Relaxed structures from a DFT study of B on Si's site at the Si core of the basal 90° Shockley partial in SiC (P63mc)

They can include metastable forms and reference structures, such as a clean host or a free molecule. Learned potentials proposed many of the starting structures, and made any amorphous part.

The defect in the dipole's cell (BC448Si447, charge -1), relaxed in r2SCAN:
896
Lattice="19.5527 -20.1928 -1.5565 17.7566 20.1928 1.5522 0 0 12.3107" pbc="T T T"
Si 8.974 -2.388 -0.185
C 8.889 -5.506 -0.063
C 17.574 -17.964 -0.015
Si 19.364 -17.343 -0.009
C 19.453 -15.449 -0.01
Si 15.936 -14.797 -0.011
Si 21.24 -14.824 -0.012
C 15.97 -12.905 -0.011
C 21.283 -12.92 -0.013
Si 14.205 -12.277 -0.011
Si 19.511 -12.288 -0.012
Si 24.852 -12.307 -0.02
C 14.204 -10.402 -0.012
C 19.521 -10.395 -0.012
C 24.866 -10.396 -0.015
Si 12.428 -9.793 -0.013
Si 17.742 -9.766 -0.011
Si 23.084 -9.752 -0.013
Si 28.432 -9.755 -0.017
C 12.411 -7.918 -0.019
C 17.721 -7.872 -0.011
C 23.078 -7.841 -0.011
C 28.441 -7.828 -0.011
Si 8.883 -7.357 -0.035
Si 14.171 -7.284 -0.012
Si 19.491 -7.24 -0.01
Si 24.861 -7.19 -0.011
Si 30.233 -7.199 -0.019
C 14.13 -5.406 -0.009
C 19.437 -5.35 -0.009
C 24.833 -5.278 -0.007
C 30.258 -5.285 -0.023
Si 10.644 -4.889 -0.019
Si 5.407 -4.814 -0.021
Si 15.875 -4.749 -0.007
Si 21.204 -4.704 -0.011
Si 32.076 -4.682 -0.013
Si 26.623 -4.594 0.02
C 10.652 -3.057 -0.009
C 5.489 -2.927 -0.019
C 15.774 -2.857 0
C 21.088 -2.81 -0.013
C 32.158 -2.778 -0.018
Si 13.99 -2.255 0.002
Si 3.788 -2.239 0.011
Si 19.271 -2.197 -0.007
Si 24.654 -2.106 0.001
Si 30.364 -2.093 -0.038
C 13.786 -0.367 0.026
C 19.061 -0.313 -0.004
C 36.006 -0.303 -0.006
C 26.573 -2.653 0.072
C 4.052 -0.346 0.071
Si 5.93 0.243 0.122
Si 11.992 0.228 0.07
Si 27.197 0.539 0.324
Si 9.406 0.204 1.201
C 8.071 -3.029 1.362
Si 25.106 0.531 1.385
C 8.967 2.095 1.412
C 20.228 -17.98 1.533
Si 22.035 -17.362 1.536
C 22.118 -15.466 1.529
C 16.805 -15.432 1.528
Si 18.581 -14.809 1.527
Si 23.918 -14.85 1.521
C 13.326 -12.883 1.529
C 18.623 -12.912 1.527
C 23.953 -12.938 1.521
Si 16.855 -12.282 1.527
Si 22.178 -12.294 1.525
C 11.549 -10.412 1.527
C 16.86 -10.398 1.527
C 22.191 -10.393 1.526
C 27.539 -10.406 1.521
Si 9.772 -9.812 1.524
Si 15.084 -9.778 1.527
Si 20.408 -9.76 1.527
Si 25.76 -9.749 1.523
C 9.764 -7.946 1.512
C 15.063 -7.893 1.526
C 20.392 -7.861 1.528
C 25.762 -7.828 1.527
Si 11.529 -7.328 1.526
Si 16.825 -7.257 1.528
Si 22.169 -7.222 1.528
Si 27.548 -7.177 1.531
C 6.256 -5.458 1.516
C 11.509 -5.465 1.529
C 16.773 -5.371 1.531
C 22.121 -5.328 1.529
C 27.554 -5.258 1.541
Si 8.029 -4.879 1.457
Si 13.242 -4.788 1.529
Si 18.528 -4.725 1.53
Si 23.896 -4.668 1.529
Si 29.382 -4.647 1.529
C 2.886 -2.871 1.541
C 13.168 -2.897 1.541
C 18.414 -2.832 1.532
C 23.782 -2.776 1.529
C 29.451 -2.754 1.529
Si 6.371 -2.359 1.526
Si 11.396 -2.312 1.526
Si 16.613 -2.217 1.54
Si 21.948 -2.173 1.528
Si 33.109 -2.168 1.524
C 21.708 -0.291 1.523
C 33.346 -0.277 1.494
Si 19.907 0.328 1.536
Si 35.148 0.337 1.521
Si 29.917 0.394 1.518
C 14.384 2.178 1.549
C 19.731 2.22 1.54
C 24.918 2.382 1.549
Si 5.179 2.797 1.544
Si 10.753 2.758 1.514
Si 16.157 2.821 1.544
Si 21.479 2.861 1.537
Si 31.852 2.892 1.544
C 5.248 4.698 1.535
C 10.688 4.66 1.53
C 16.069 4.712 1.542
C 21.4 4.748 1.544
C 31.921 4.781 1.544
Si 7.055 5.309 1.508
Si 12.47 5.317 1.538
Si 17.841 5.354 1.542
Si 23.154 5.398 1.55
Si 28.427 5.454 1.548
C 7.077 7.231 1.526
C 12.444 7.227 1.54
C 17.799 7.25 1.543
C 23.12 7.279 1.547
C 28.427 7.321 1.544
Si 10.654 7.857 1.537
Si 16.014 7.87 1.542
Si 21.345 7.884 1.544
Si 26.652 7.909 1.548
C 10.657 9.775 1.54
C 16.007 9.765 1.543
C 21.329 9.763 1.542
C 26.643 9.773 1.539
Si 14.229 10.405 1.543
Si 19.559 10.395 1.543
Si 24.868 10.379 1.54
C 24.866 12.248 1.535
C 14.25 12.31 1.545
C 19.571 12.286 1.544
Si 16.038 12.932 1.546
Si 21.347 12.897 1.542
C 16.094 14.825 1.548
C 21.388 14.78 1.543
Si 17.888 15.451 1.549
Si 27.66 -2.078 1.601
C 11.156 -0.422 1.592
C 1.341 -0.316 1.551
C 16.395 -0.331 1.557
Si 3.148 0.302 1.568
Si 14.574 0.284 1.582
C 3.351 2.194 1.551
C 30.082 2.29 1.56
Si 26.67 2.986 1.603
C 26.667 4.845 1.576
C 18.002 17.347 1.555
Si 16.251 17.996 1.552
C 28.149 -0.232 1.738
C 6.744 -0.523 1.758
C 8.277 -0.528 2.471
Si 8.807 -2.359 2.905
Si 8.882 -7.344 3.046
C 8.878 -5.482 3.02
Si 10.618 -4.834 3.049
Si 24.69 -2.114 3.041
C 24.428 -0.233 2.996
C 30.814 -0.247 3.014
Si 22.571 0.359 3.044
Si 7.941 2.72 2.971
C 7.954 4.643 3.025
C 17.571 -17.964 3.067
Si 19.361 -17.341 3.07
C 19.451 -15.448 3.067
Si 15.947 -14.783 3.068
Si 21.238 -14.822 3.066
C 15.977 -12.897 3.067
C 21.282 -12.92 3.064
Si 14.207 -12.279 3.069
Si 19.51 -12.288 3.066
Si 24.854 -12.309 3.057
C 14.207 -10.405 3.067
C 19.52 -10.395 3.066
C 24.867 -10.397 3.062
Si 12.431 -9.798 3.065
Si 17.741 -9.767 3.067
Si 23.085 -9.753 3.065
Si 28.432 -9.754 3.063
C 12.418 -7.928 3.06
C 17.72 -7.874 3.067
C 23.077 -7.843 3.066
C 28.44 -7.825 3.071
Si 14.173 -7.285 3.063
Si 19.49 -7.24 3.067
Si 24.86 -7.194 3.066
Si 30.233 -7.199 3.074
C 14.133 -5.407 3.064
C 19.436 -5.351 3.069
C 24.833 -5.286 3.066
C 30.26 -5.286 3.082
Si 5.408 -4.82 3.065
Si 15.875 -4.747 3.07
Si 21.202 -4.705 3.068
Si 32.084 -4.692 3.073
Si 26.623 -4.611 3.073
C 5.494 -2.941 3.073
C 10.575 -2.938 3.056
C 15.771 -2.853 3.076
C 21.084 -2.814 3.067
C 32.179 -2.8 3.078
C 26.573 -2.683 3.077
Si 3.782 -2.248 3.08
Si 13.981 -2.248 3.084
Si 19.269 -2.199 3.071
Si 30.407 -2.107 3.068
C 3.97 -0.35 3.11
C 13.701 -0.366 3.139
C 19.053 -0.315 3.069
C 35.992 -0.3 3.075
Si 5.763 0.24 3.146
Si 0.495 0.321 3.093
Si 17.253 0.311 3.083
Si 32.554 0.361 3.051
C 6.067 2.131 3.067
C 11.663 2.12 3.085
C 17.074 2.204 3.08
C 22.36 2.245 3.08
C 32.708 2.256 3.077
Si 13.455 2.782 3.089
Si 18.831 2.842 3.077
Si 24.081 2.923 3.1
Si 34.48 2.87 3.077
Si 29.276 2.996 3.095
C 13.378 4.681 3.08
C 18.744 4.73 3.08
C 24.034 4.797 3.101
C 29.3 4.851 3.085
Si 9.758 5.281 3.064
Si 15.159 5.335 3.081
Si 20.506 5.371 3.082
Si 25.787 5.439 3.11
Si 31.069 5.434 3.083
C 9.758 7.21 3.074
C 15.122 7.239 3.081
C 20.464 7.261 3.082
C 25.771 7.308 3.093
Si 7.978 7.866 3.068
Si 13.333 7.862 3.081
Si 18.685 7.877 3.081
Si 23.996 7.899 3.086
Si 29.31 7.915 3.083
C 13.331 9.768 3.082
C 18.672 9.765 3.082
C 23.983 9.767 3.08
Si 11.552 10.423 3.08
Si 16.899 10.4 3.082
Si 22.212 10.388 3.081
C 11.567 12.346 3.083
C 16.918 12.298 3.084
C 22.216 12.269 3.08
Si 18.698 12.918 3.084
Si 23.99 12.865 3.074
Si 13.364 12.955 3.083
C 18.752 14.808 3.086
C 13.409 14.854 3.084
Si 20.537 15.427 3.085
Si 15.218 15.471 3.086
C 15.324 17.368 3.088
Si 18.907 17.98 3.095
Si 11.822 0.219 3.186
C 27.527 2.379 3.154
Si 27.873 0.565 3.445
Si 8.338 0.213 4.293
C 8.057 -3.008 4.496
Si 29.963 0.541 4.477
C 8.795 2.081 4.502
C 20.227 -17.978 4.608
Si 22.033 -17.359 4.611
C 22.118 -15.464 4.603
C 16.803 -15.434 4.607
Si 18.58 -14.81 4.607
Si 23.917 -14.848 4.596
C 13.323 -12.89 4.607
C 18.622 -12.913 4.606
C 23.953 -12.937 4.596
Si 16.855 -12.282 4.607
Si 22.177 -12.294 4.602
C 11.55 -10.413 4.604
C 16.86 -10.397 4.607
C 22.191 -10.393 4.604
C 27.539 -10.407 4.598
Si 9.773 -9.813 4.6
Si 15.083 -9.776 4.606
Si 20.409 -9.76 4.605
Si 25.76 -9.749 4.602
C 9.765 -7.948 4.584
C 15.062 -7.891 4.604
C 20.393 -7.859 4.606
C 25.761 -7.827 4.606
Si 11.528 -7.326 4.59
Si 16.824 -7.256 4.606
Si 22.171 -7.22 4.606
Si 27.543 -7.17 4.612
C 6.256 -5.464 4.597
C 11.507 -5.46 4.582
C 16.772 -5.371 4.608
C 22.126 -5.324 4.606
C 27.533 -5.238 4.625
Si 8.02 -4.87 4.556
Si 13.248 -4.799 4.603
Si 18.528 -4.725 4.608
Si 23.906 -4.664 4.605
Si 29.337 -4.597 4.608
C 2.889 -2.865 4.621
C 13.182 -2.918 4.612
C 18.413 -2.833 4.611
C 23.812 -2.764 4.595
C 29.336 -2.629 4.605
Si 11.415 -2.365 4.626
Si 6.375 -2.3 4.609
Si 16.614 -2.217 4.615
Si 21.956 -2.171 4.6
Si 33.12 -2.17 4.61
C 1.355 -0.317 4.641
C 16.409 -0.331 4.622
C 21.7 -0.292 4.575
C 33.35 -0.279 4.611
Si 14.599 0.286 4.639
Si 19.901 0.327 4.599
Si 35.148 0.338 4.619
Si 25.135 0.385 4.605
C 3.365 2.189 4.634
C 14.4 2.18 4.622
C 19.724 2.22 4.615
C 24.962 2.283 4.634
C 30.14 2.392 4.624
Si 10.684 2.685 4.598
Si 5.199 2.782 4.627
Si 16.165 2.824 4.62
Si 21.47 2.862 4.616
Si 31.887 2.935 4.62
C 10.655 4.62 4.609
C 5.255 4.688 4.615
C 16.074 4.714 4.619
C 21.396 4.749 4.621
C 31.94 4.809 4.62
Si 7.062 5.296 4.587
Si 12.453 5.297 4.615
Si 17.844 5.355 4.619
Si 23.147 5.411 4.628
Si 28.427 5.442 4.635
C 7.08 7.223 4.603
C 12.435 7.217 4.617
C 17.8 7.251 4.62
C 23.116 7.287 4.625
C 28.427 7.313 4.624
Si 10.652 7.858 4.614
Si 16.015 7.871 4.619
Si 21.342 7.887 4.622
Si 26.652 7.907 4.63
C 10.657 9.775 4.617
C 16.007 9.766 4.62
C 21.328 9.765 4.62
C 26.643 9.77 4.618
Si 14.229 10.407 4.62
Si 19.558 10.395 4.621
Si 24.869 10.38 4.618
C 14.25 12.313 4.622
C 19.57 12.286 4.622
C 24.867 12.252 4.612
Si 16.038 12.933 4.623
Si 21.346 12.896 4.62
C 16.093 14.826 4.625
C 21.387 14.778 4.622
Si 17.888 15.452 4.626
C 18 17.35 4.632
Si 16.246 17.997 4.629
Si 27.38 -2.058 4.679
C 6.593 -0.403 4.688
Si 3.175 0.298 4.667
Si 26.675 2.965 4.687
C 26.665 4.83 4.653
C 11.025 -0.535 4.836
C 26.907 -0.23 4.817
C 9.483 -0.555 5.512
Si 8.974 -2.388 5.97
C 17.575 -17.965 6.143
Si 19.364 -17.343 6.147
C 19.453 -15.449 6.145
Si 15.934 -14.797 6.146
Si 21.24 -14.824 6.144
C 15.97 -12.905 6.144
C 21.283 -12.921 6.142
Si 14.204 -12.279 6.145
Si 19.511 -12.288 6.144
Si 24.852 -12.307 6.135
C 14.204 -10.403 6.144
C 19.521 -10.395 6.144
C 24.865 -10.397 6.14
Si 12.428 -9.794 6.142
Si 17.742 -9.766 6.144
Si 23.084 -9.753 6.142
Si 28.432 -9.756 6.138
C 12.412 -7.918 6.137
C 17.721 -7.872 6.145
C 23.076 -7.843 6.145
C 28.441 -7.828 6.145
Si 8.883 -7.357 6.121
Si 14.171 -7.284 6.143
Si 19.491 -7.24 6.145
Si 24.859 -7.192 6.146
Si 30.233 -7.199 6.138
C 8.889 -5.506 6.092
C 14.13 -5.406 6.146
C 19.437 -5.35 6.146
C 30.258 -5.284 6.134
Si 10.644 -4.889 6.136
Si 5.407 -4.814 6.134
Si 15.875 -4.749 6.148
Si 21.204 -4.704 6.145
Si 32.076 -4.683 6.144
C 10.652 -3.057 6.146
C 5.489 -2.927 6.137
C 21.088 -2.81 6.142
C 32.158 -2.779 6.14
Si 19.27 -2.197 6.148
Si 30.364 -2.097 6.131
C 24.238 -0.262 6.102
C 30.617 -0.209 6.094
Si 22.499 0.35 6.128
Si 32.474 0.372 6.133
C 11.69 2.121 6.141
Si 7.952 2.723 6.09
C 7.957 4.646 6.125
Si 9.759 5.284 6.144
Si 7.977 7.866 6.146
C 24.83 -5.282 6.15
Si 26.62 -4.604 6.19
C 15.775 -2.857 6.155
Si 13.99 -2.255 6.157
Si 3.788 -2.239 6.166
Si 24.648 -2.112 6.166
C 13.786 -0.366 6.181
C 4.052 -0.346 6.226
C 19.06 -0.312 6.15
C 36.005 -0.302 6.151
Si 11.992 0.228 6.226
Si 0.492 0.323 6.168
Si 17.247 0.31 6.164
C 6.098 2.14 6.183
C 17.071 2.203 6.161
C 22.349 2.245 6.151
C 27.518 2.348 6.235
C 32.694 2.257 6.158
Si 13.467 2.794 6.152
Si 18.83 2.839 6.158
Si 24.075 2.927 6.159
Si 29.267 2.94 6.184
Si 34.473 2.866 6.16
C 13.383 4.688 6.155
C 18.743 4.728 6.159
C 24.031 4.798 6.161
C 29.294 4.818 6.17
Si 15.162 5.338 6.156
Si 20.505 5.37 6.16
Si 25.79 5.426 6.191
Si 31.061 5.421 6.162
C 9.759 7.212 6.151
C 15.124 7.24 6.157
C 20.464 7.26 6.161
C 25.772 7.3 6.172
Si 13.334 7.861 6.155
Si 18.685 7.877 6.16
Si 23.997 7.896 6.165
Si 29.309 7.914 6.162
C 13.333 9.766 6.157
C 18.672 9.764 6.16
C 23.984 9.766 6.158
Si 11.554 10.419 6.158
Si 16.898 10.4 6.16
Si 22.212 10.386 6.159
C 11.573 12.335 6.162
C 16.917 12.298 6.161
C 22.217 12.268 6.158
Si 18.698 12.919 6.161
Si 23.991 12.862 6.153
Si 13.367 12.952 6.163
C 18.752 14.809 6.164
C 13.415 14.85 6.167
Si 20.537 15.429 6.163
Si 15.221 15.469 6.166
C 15.33 17.366 6.169
Si 18.909 17.98 6.175
C 26.564 -2.674 6.254
Si 5.93 0.243 6.277
Si 27.189 0.528 6.576
Si 9.406 0.204 7.357
C 8.071 -3.029 7.518
Si 8.029 -4.879 7.612
Si 25.09 0.529 7.563
C 8.967 2.095 7.568
C 20.228 -17.98 7.689
Si 22.036 -17.362 7.692
C 22.118 -15.466 7.684
C 16.804 -15.433 7.683
Si 23.918 -14.85 7.677
Si 18.58 -14.809 7.683
C 13.325 -12.887 7.684
C 18.622 -12.912 7.682
C 23.953 -12.938 7.676
Si 16.855 -12.283 7.682
Si 22.177 -12.294 7.68
C 11.549 -10.414 7.682
C 16.86 -10.398 7.682
C 22.191 -10.393 7.681
C 27.54 -10.406 7.677
Si 9.773 -9.812 7.68
Si 15.083 -9.778 7.682
Si 20.408 -9.761 7.683
Si 25.76 -9.75 7.679
C 9.764 -7.945 7.667
C 15.063 -7.894 7.681
C 20.391 -7.861 7.684
C 25.762 -7.829 7.683
Si 11.529 -7.328 7.681
Si 16.824 -7.257 7.684
Si 22.168 -7.223 7.684
Si 27.548 -7.179 7.689
C 6.256 -5.458 7.671
C 11.509 -5.465 7.684
C 16.773 -5.371 7.686
C 22.119 -5.33 7.685
C 27.555 -5.264 7.702
Si 13.242 -4.788 7.684
Si 18.528 -4.725 7.686
Si 23.894 -4.671 7.687
Si 29.378 -4.641 7.687
C 2.886 -2.871 7.697
C 13.168 -2.897 7.696
C 18.414 -2.832 7.688
C 23.777 -2.78 7.689
C 29.447 -2.747 7.689
Si 6.371 -2.359 7.681
Si 11.396 -2.312 7.681
Si 16.613 -2.217 7.695
Si 21.944 -2.173 7.686
Si 33.109 -2.168 7.684
C 11.156 -0.422 7.747
C 1.341 -0.317 7.707
C 16.395 -0.331 7.712
C 21.697 -0.292 7.684
C 33.348 -0.278 7.661
Si 3.148 0.302 7.723
Si 14.573 0.284 7.737
Si 19.901 0.327 7.694
Si 35.148 0.337 7.682
Si 29.876 0.397 7.714
C 3.351 2.194 7.706
C 14.384 2.178 7.704
C 19.728 2.22 7.696
C 30.083 2.289 7.718
C 24.914 2.38 7.709
Si 5.179 2.797 7.699
Si 10.753 2.758 7.67
Si 16.157 2.821 7.7
Si 21.476 2.862 7.695
Si 31.847 2.89 7.703
C 5.248 4.698 7.69
C 10.688 4.66 7.685
C 16.069 4.712 7.697
C 21.398 4.748 7.7
C 26.671 4.823 7.74
C 31.92 4.779 7.7
Si 7.055 5.309 7.663
Si 12.47 5.317 7.694
Si 17.841 5.354 7.697
Si 23.152 5.398 7.708
Si 28.426 5.445 7.71
C 7.077 7.231 7.681
C 12.444 7.227 7.695
C 17.799 7.25 7.698
C 23.119 7.279 7.703
C 28.426 7.316 7.699
Si 10.654 7.857 7.692
Si 16.014 7.87 7.698
Si 21.344 7.884 7.7
Si 26.652 7.908 7.706
C 10.657 9.774 7.696
C 16.007 9.765 7.698
C 21.329 9.763 7.698
C 26.644 9.772 7.695
Si 14.229 10.404 7.698
Si 19.559 10.395 7.698
Si 24.868 10.378 7.696
C 24.866 12.248 7.691
C 14.25 12.31 7.701
C 19.571 12.286 7.699
Si 16.038 12.932 7.701
Si 21.347 12.897 7.697
C 16.094 14.825 7.704
C 21.388 14.78 7.698
Si 17.889 15.451 7.704
C 18.002 17.347 7.71
Si 16.251 17.996 7.708
Si 27.662 -2.039 7.795
Si 26.685 2.947 7.795
C 6.744 -0.523 7.914
C 28.129 -0.192 8.021
C 8.277 -0.528 8.626
Si 8.807 -2.359 9.061
Si 7.941 2.72 9.127
C 17.57 -17.964 9.222
Si 19.36 -17.342 9.225
C 19.45 -15.448 9.222
Si 15.943 -14.786 9.222
Si 21.238 -14.822 9.221
C 15.976 -12.899 9.222
C 21.282 -12.92 9.219
Si 14.206 -12.281 9.223
Si 19.509 -12.288 9.221
Si 24.854 -12.309 9.213
C 14.206 -10.406 9.222
C 19.52 -10.396 9.222
C 24.867 -10.397 9.218
Si 12.431 -9.798 9.22
Si 17.741 -9.767 9.222
Si 23.085 -9.754 9.22
Si 28.432 -9.755 9.219
C 12.418 -7.928 9.215
C 17.72 -7.874 9.223
C 23.077 -7.844 9.222
C 28.441 -7.827 9.228
Si 8.882 -7.343 9.201
Si 14.173 -7.285 9.218
Si 19.489 -7.241 9.223
Si 24.86 -7.193 9.222
Si 30.233 -7.198 9.229
C 8.878 -5.482 9.175
C 14.133 -5.407 9.219
C 19.435 -5.352 9.225
C 24.833 -5.287 9.223
C 30.26 -5.285 9.236
Si 5.408 -4.82 9.22
Si 10.618 -4.834 9.204
Si 15.875 -4.747 9.225
Si 21.201 -4.706 9.224
Si 32.083 -4.69 9.228
Si 26.624 -4.606 9.231
C 5.495 -2.941 9.228
C 10.575 -2.938 9.211
C 15.771 -2.853 9.232
C 21.081 -2.815 9.224
C 32.179 -2.799 9.233
C 26.569 -2.683 9.238
Si 3.783 -2.248 9.236
Si 13.981 -2.248 9.24
Si 19.267 -2.199 9.228
Si 24.69 -2.114 9.198
Si 30.406 -2.097 9.225
C 19.049 -0.315 9.227
C 35.995 -0.301 9.231
C 24.416 -0.238 9.152
C 30.801 -0.246 9.179
Si 0.497 0.321 9.249
Si 17.252 0.311 9.24
Si 22.57 0.358 9.204
Si 32.537 0.362 9.215
C 6.067 2.131 9.222
C 11.663 2.12 9.241
C 17.073 2.204 9.236
C 22.359 2.245 9.236
C 32.705 2.255 9.234
Si 13.455 2.782 9.244
Si 18.83 2.842 9.233
Si 34.475 2.869 9.233
C 7.954 4.643 9.181
C 13.378 4.681 9.235
C 18.743 4.73 9.235
C 29.296 4.838 9.239
Si 9.758 5.281 9.219
Si 15.159 5.335 9.237
Si 20.504 5.371 9.238
Si 31.062 5.426 9.238
C 9.758 7.209 9.229
C 15.122 7.239 9.236
C 20.464 7.261 9.238
C 25.771 7.304 9.247
Si 7.978 7.866 9.224
Si 13.333 7.862 9.236
Si 18.685 7.877 9.237
Si 23.997 7.897 9.242
Si 29.309 7.912 9.238
C 13.331 9.768 9.237
C 18.672 9.765 9.237
C 23.984 9.766 9.235
Si 11.552 10.423 9.235
Si 16.898 10.4 9.237
Si 22.212 10.387 9.236
C 11.567 12.346 9.239
C 16.918 12.298 9.239
C 22.217 12.269 9.235
Si 18.698 12.918 9.239
Si 23.99 12.865 9.229
Si 13.364 12.955 9.238
C 18.752 14.808 9.242
C 13.409 14.854 9.239
Si 20.537 15.427 9.24
Si 15.218 15.471 9.242
C 15.325 17.368 9.243
Si 18.908 17.98 9.25
C 13.701 -0.366 9.294
C 3.971 -0.35 9.265
Si 5.764 0.24 9.301
Si 11.822 0.219 9.342
C 27.548 2.264 9.324
Si 24.081 2.923 9.258
Si 29.25 2.967 9.254
C 24.033 4.798 9.256
Si 25.79 5.431 9.266
B 27.895 0.605 9.61
Si 8.338 0.213 10.448
Si 29.836 0.546 10.57
C 9.765 -7.948 10.74
Si 11.528 -7.326 10.745
C 11.507 -5.46 10.737
Si 8.02 -4.87 10.711
C 8.057 -3.008 10.651
C 21.699 -0.293 10.732
Si 25.188 0.389 10.726
C 8.795 2.081 10.657
Si 7.063 5.296 10.743
C 20.227 -17.978 10.762
Si 22.033 -17.359 10.766
C 22.118 -15.464 10.758
C 16.802 -15.435 10.761
Si 18.579 -14.811 10.762
Si 23.917 -14.848 10.752
C 13.323 -12.89 10.763
C 18.622 -12.913 10.761
C 23.953 -12.937 10.752
Si 16.855 -12.283 10.762
Si 22.177 -12.294 10.757
C 11.55 -10.413 10.759
C 16.859 -10.398 10.762
C 22.191 -10.393 10.759
C 27.539 -10.407 10.754
Si 9.773 -9.813 10.754
Si 15.083 -9.776 10.76
Si 20.409 -9.76 10.76
Si 25.76 -9.749 10.757
C 15.062 -7.891 10.759
C 20.393 -7.859 10.761
C 25.761 -7.827 10.761
Si 16.824 -7.256 10.761
Si 22.171 -7.22 10.761
Si 27.544 -7.169 10.766
C 6.256 -5.464 10.753
C 16.772 -5.371 10.764
C 22.126 -5.324 10.762
C 27.535 -5.239 10.777
Si 13.248 -4.799 10.758
Si 18.528 -4.726 10.764
Si 23.905 -4.663 10.759
Si 29.337 -4.591 10.761
C 2.889 -2.866 10.776
C 13.182 -2.918 10.768
C 18.413 -2.833 10.767
C 23.809 -2.765 10.751
C 29.339 -2.631 10.753
Si 11.415 -2.365 10.781
Si 6.375 -2.3 10.764
Si 16.614 -2.217 10.771
Si 21.956 -2.171 10.755
Si 33.12 -2.169 10.763
Si 27.395 -2 10.803
C 6.593 -0.403 10.843
C 1.356 -0.317 10.796
C 16.408 -0.331 10.778
C 33.352 -0.28 10.763
Si 3.175 0.298 10.822
Si 14.599 0.286 10.795
Si 19.901 0.327 10.755
Si 35.147 0.337 10.773
C 3.365 2.189 10.79
C 14.399 2.18 10.778
C 19.724 2.219 10.771
C 24.968 2.284 10.784
C 30.128 2.383 10.776
Si 10.684 2.685 10.753
Si 5.199 2.782 10.783
Si 16.165 2.824 10.775
Si 21.47 2.862 10.771
Si 26.696 2.937 10.811
Si 31.872 2.926 10.772
C 10.655 4.62 10.765
C 5.255 4.688 10.77
C 16.073 4.714 10.774
C 21.395 4.749 10.776
C 26.67 4.816 10.801
C 31.937 4.804 10.775
Si 12.453 5.297 10.771
Si 17.843 5.355 10.775
Si 23.146 5.411 10.782
Si 28.427 5.437 10.784
C 7.08 7.223 10.759
C 12.436 7.216 10.772
C 17.8 7.251 10.776
C 23.115 7.287 10.78
C 28.427 7.311 10.779
Si 10.652 7.857 10.769
Si 16.015 7.871 10.775
Si 21.342 7.887 10.777
Si 26.653 7.907 10.782
C 10.657 9.775 10.773
C 16.007 9.766 10.776
C 21.327 9.765 10.775
C 26.644 9.77 10.772
Si 14.229 10.407 10.775
Si 19.558 10.395 10.776
Si 24.869 10.38 10.773
C 14.25 12.313 10.777
C 19.57 12.286 10.777
C 24.867 12.252 10.767
Si 16.038 12.933 10.778
Si 21.346 12.896 10.775
C 16.093 14.826 10.78
C 21.387 14.778 10.777
Si 17.888 15.452 10.781
C 18.001 17.35 10.788
Si 16.247 17.996 10.785
C 27.006 -0.156 10.852
C 11.025 -0.535 10.991
C 9.482 -0.555 11.668
C 24.262 -0.258 12.235
C 30.601 -0.205 12.21
Si 7.952 2.723 12.245
Si 0.493 0.323 12.323
Si 17.247 0.31 12.32
Si 22.515 0.349 12.273
Si 32.46 0.373 12.267
C 6.098 2.14 12.339
C 11.69 2.121 12.297
C 17.071 2.203 12.317
C 22.354 2.245 12.304
C 32.691 2.257 12.309
Si 13.467 2.794 12.308
Si 18.831 2.839 12.313
Si 24.08 2.926 12.303
Si 29.268 2.944 12.327
Si 34.471 2.865 12.312
C 7.957 4.646 12.28
C 13.383 4.688 12.31
C 18.743 4.728 12.314
C 24.032 4.798 12.313
C 29.295 4.821 12.326
Si 9.759 5.284 12.299
Si 15.162 5.338 12.311
Si 20.505 5.37 12.315
Si 25.791 5.429 12.332
Si 31.061 5.422 12.315
C 9.759 7.212 12.306
C 15.124 7.24 12.313
C 20.464 7.26 12.316
C 25.772 7.302 12.322
Si 7.977 7.866 12.301
Si 13.334 7.861 12.31
Si 18.685 7.877 12.315
Si 23.997 7.896 12.318
Si 29.31 7.915 12.315
C 13.333 9.766 12.312
C 18.672 9.764 12.315
C 23.984 9.766 12.313
Si 11.554 10.419 12.313
Si 16.898 10.4 12.315
Si 22.212 10.387 12.314
C 11.573 12.335 12.316
C 16.917 12.298 12.317
C 22.217 12.268 12.313
Si 18.698 12.919 12.317
Si 23.991 12.863 12.308
Si 13.367 12.953 12.318
C 18.752 14.809 12.319
C 13.415 14.851 12.321
Si 20.537 15.429 12.318
Si 15.22 15.469 12.321
C 15.331 17.366 12.324
Si 18.909 17.98 12.33
C 27.52 2.363 12.391
